Relaxed structures from a DFT study of atomic Br adsorbed on Mo(110) precovered with 23.2 B per nm²

They can include metastable forms and reference structures, such as a clean host or a free molecule. Learned potentials proposed many of the starting structures, and made any amorphous part.

A slab (B26BrMo64), relaxed in rev-vdW-DF2 with the first 32 atoms held:
91
Lattice="10.9074 0 0 -3.6358 10.2836 0 0 0 25" pbc="T T F"
Mo 0 0 6
Mo 2.727 0 6
Mo 5.454 0 6
Mo 8.181 0 6
Mo -0.909 2.571 6
Mo 1.818 2.571 6
Mo 4.545 2.571 6
Mo 7.272 2.571 6
Mo -1.818 5.142 6
Mo 0.909 5.142 6
Mo 3.636 5.142 6
Mo 6.363 5.142 6
Mo -2.727 7.713 6
Mo 0 7.713 6
Mo 2.727 7.713 6
Mo 5.454 7.713 6
Mo 0.909 1.285 8.226
Mo 3.636 1.285 8.226
Mo 6.363 1.285 8.226
Mo 9.089 1.285 8.226
Mo 0 3.856 8.226
Mo 2.727 3.856 8.226
Mo 5.454 3.856 8.226
Mo 8.181 3.856 8.226
Mo -0.909 6.427 8.226
Mo 1.818 6.427 8.226
Mo 4.545 6.427 8.226
Mo 7.272 6.427 8.226
Mo -1.818 8.998 8.226
Mo 0.909 8.998 8.226
Mo 3.636 8.998 8.226
Mo 6.363 8.998 8.226
Mo 4.556 2.594 10.317
Mo 6.344 5.124 10.317
Mo -2.711 7.729 10.319
Mo -0.919 10.263 10.319
Mo 10.895 0.009 10.526
Mo 1.758 2.603 10.467
Mo 7.291 2.557 10.524
Mo -1.773 5.087 10.468
Mo 3.573 5.186 10.486
Mo 0.054 7.675 10.481
Mo 5.403 7.759 10.467
Mo 1.884 10.259 10.468
Mo 8.193 0.01 10.594
Mo 9.993 2.555 10.594
Mo 0.896 5.125 10.55
Mo 2.738 7.73 10.55
Mo 3.639 1.296 12.281
Mo 7.263 6.421 12.281
Mo 5.322 3.95 12.497
Mo -1.663 8.889 12.512
Mo 1.022 1.183 12.813
Mo 6.265 1.389 12.823
Mo 2.776 3.746 12.809
Mo 8.05 3.914 12.823
Mo -1.083 6.403 12.801
Mo 4.665 6.417 12.81
Mo 1.744 6.479 12.84
Mo 6.497 8.926 12.813
Mo 0.874 9.17 12.801
Mo -0.014 3.811 12.863
Mo 3.674 9.027 12.863
Mo 9.098 1.279 12.958
B 2.719 0.116 14.065
B 4.569 2.46 14.072
B 6.476 5.156 14.072
B 8.069 7.682 14.065
B 6.3 3.258 14.335
B 3.135 5.496 14.292
B -2.659 9.592 14.329
B 4.384 0.714 14.399
B 2.894 1.867 14.402
B 8.06 5.912 14.399
B 6.476 6.933 14.402
B 0.379 7.444 14.438
B 10.521 0.273 14.525
B 7.671 2.288 14.526
B 1.421 2.834 14.52
B 1.628 4.667 14.538
B -1.428 4.836 14.502
B 0.218 5.577 14.452
B 3.414 7.193 14.538
B 5.073 7.999 14.52
B 2.086 8.219 14.452
B 2.236 10.018 14.502
B 7.484 0.476 14.567
B -0.194 2.09 14.567
B 9.317 3.069 14.567
B 5.236 9.77 14.567
Br -0.097 7.782 16.32

A slab (B26BrMo64), relaxed in rev-vdW-DF2 with the first 32 atoms held:
91
Lattice="10.9074 0 0 -3.6358 10.2836 0 0 0 25" pbc="T T F"
Mo 0 0 6
Mo 2.727 0 6
Mo 5.454 0 6
Mo 8.181 0 6
Mo -0.909 2.571 6
Mo 1.818 2.571 6
Mo 4.545 2.571 6
Mo 7.272 2.571 6
Mo -1.818 5.142 6
Mo 0.909 5.142 6
Mo 3.636 5.142 6
Mo 6.363 5.142 6
Mo -2.727 7.713 6
Mo 0 7.713 6
Mo 2.727 7.713 6
Mo 5.454 7.713 6
Mo 0.909 1.285 8.226
Mo 3.636 1.285 8.226
Mo 6.363 1.285 8.226
Mo 9.089 1.285 8.226
Mo 0 3.856 8.226
Mo 2.727 3.856 8.226
Mo 5.454 3.856 8.226
Mo 8.181 3.856 8.226
Mo -0.909 6.427 8.226
Mo 1.818 6.427 8.226
Mo 4.545 6.427 8.226
Mo 7.272 6.427 8.226
Mo -1.818 8.998 8.226
Mo 0.909 8.998 8.226
Mo 3.636 8.998 8.226
Mo 6.363 8.998 8.226
Mo 4.557 2.588 10.326
Mo 6.351 5.125 10.326
Mo -2.708 7.734 10.304
Mo -0.923 10.259 10.304
Mo 10.885 0.016 10.522
Mo 1.753 2.602 10.469
Mo 7.285 2.561 10.546
Mo -1.77 5.086 10.477
Mo 0.893 5.118 10.534
Mo 3.594 5.171 10.49
Mo 0.054 7.675 10.474
Mo 2.745 7.736 10.534
Mo 5.403 7.763 10.469
Mo 1.887 10.257 10.477
Mo 8.184 0.014 10.593
Mo 9.986 2.564 10.593
Mo 3.607 1.245 12.253
Mo 7.3 6.469 12.253
Mo 5.331 3.943 12.543
Mo -1.681 8.902 12.482
Mo 1.817 6.428 12.68
Mo 1.007 1.188 12.814
Mo 2.787 3.715 12.841
Mo -1.041 6.43 12.819
Mo 4.698 6.418 12.841
Mo 6.488 8.939 12.813
Mo 0.862 9.122 12.819
Mo 9.102 1.277 12.913
Mo 6.242 1.416 12.902
Mo -0.015 3.839 12.887
Mo 8.017 3.928 12.902
Mo 3.648 9.02 12.886
B 4.487 2.433 14.006
B 6.473 5.242 14.007
B 2.689 0.098 14.065
B 8.076 7.717 14.065
B 3.126 5.502 14.25
B 0.521 7.345 14.282
B -2.662 9.595 14.323
B 4.359 0.694 14.377
B 2.861 1.843 14.367
B 7.721 2.254 14.442
B 8.071 5.943 14.376
B 6.488 6.973 14.367
B 10.51 0.281 14.529
B 1.405 2.841 14.501
B 6.275 3.277 14.527
B 1.614 4.685 14.522
B -1.423 4.867 14.519
B 3.393 7.201 14.521
B 5.061 8.013 14.501
B 2.209 10.003 14.52
B 7.48 0.464 14.575
B -0.201 2.094 14.579
B 9.328 3.078 14.575
B 0.23 5.659 14.552
B 2.014 8.182 14.553
B 5.231 9.776 14.579
Br 5.827 3.593 16.446

A slab (B26BrMo64), relaxed in rev-vdW-DF2 with the first 32 atoms held:
91
Lattice="10.9074 0 0 -3.6358 10.2836 0 0 0 25" pbc="T T F"
Mo 0 0 6
Mo 2.727 0 6
Mo 5.454 0 6
Mo 8.181 0 6
Mo -0.909 2.571 6
Mo 1.818 2.571 6
Mo 4.545 2.571 6
Mo 7.272 2.571 6
Mo -1.818 5.142 6
Mo 0.909 5.142 6
Mo 3.636 5.142 6
Mo 6.363 5.142 6
Mo -2.727 7.713 6
Mo 0 7.713 6
Mo 2.727 7.713 6
Mo 5.454 7.713 6
Mo 0.909 1.285 8.226
Mo 3.636 1.285 8.226
Mo 6.363 1.285 8.226
Mo 9.089 1.285 8.226
Mo 0 3.856 8.226
Mo 2.727 3.856 8.226
Mo 5.454 3.856 8.226
Mo 8.181 3.856 8.226
Mo -0.909 6.427 8.226
Mo 1.818 6.427 8.226
Mo 4.545 6.427 8.226
Mo 7.272 6.427 8.226
Mo -1.818 8.998 8.226
Mo 0.909 8.998 8.226
Mo 3.636 8.998 8.226
Mo 6.363 8.998 8.226
Mo 4.553 2.599 10.307
Mo 6.349 5.13 10.318
Mo -2.712 7.725 10.324
Mo -0.932 10.261 10.322
Mo 10.898 0.006 10.528
Mo 1.752 2.599 10.498
Mo 7.29 2.559 10.514
Mo -1.764 5.089 10.47
Mo 0.892 5.111 10.545
Mo 3.586 5.179 10.479
Mo 0.044 7.679 10.47
Mo 2.745 7.74 10.529
Mo 5.403 7.759 10.468
Mo 1.886 10.254 10.467
Mo 8.192 0.015 10.593
Mo 9.995 2.556 10.609
Mo 3.657 1.291 12.258
Mo 7.266 6.424 12.291
Mo 5.328 3.943 12.484
Mo -1.675 8.903 12.518
Mo 1.822 6.462 12.663
Mo 6.265 1.383 12.809
Mo 8.063 3.907 12.801
Mo -1.059 6.417 12.798
Mo 4.678 6.406 12.823
Mo 6.487 8.941 12.785
Mo 0.861 9.139 12.807
Mo 1.041 1.197 12.914
Mo 9.069 1.264 12.911
Mo 2.787 3.725 12.883
Mo 3.645 8.999 12.915
Mo -0.004 3.826 12.99
B 2.749 0.107 14.046
B 4.579 2.463 14.062
B 6.476 5.144 14.067
B 8.05 7.701 14.088
B 2.929 1.843 14.327
B 6.305 3.26 14.326
B 3.118 5.528 14.268
B 0.494 7.368 14.266
B -2.7 9.554 14.344
B 4.401 0.711 14.383
B 8.049 5.92 14.422
B 6.468 6.924 14.41
B 10.485 0.257 14.532
B -0.283 2.055 14.518
B 7.665 2.282 14.539
B 1.605 4.761 14.489
B -1.466 4.865 14.519
B 0.211 5.693 14.521
B 3.381 7.204 14.519
B 5.078 7.994 14.504
B 2.003 8.179 14.522
B 2.224 10.02 14.497
B 7.472 0.472 14.565
B 9.28 3.075 14.576
B 5.224 9.759 14.567
B 1.446 2.831 14.676
Br 1.421 2.868 16.696
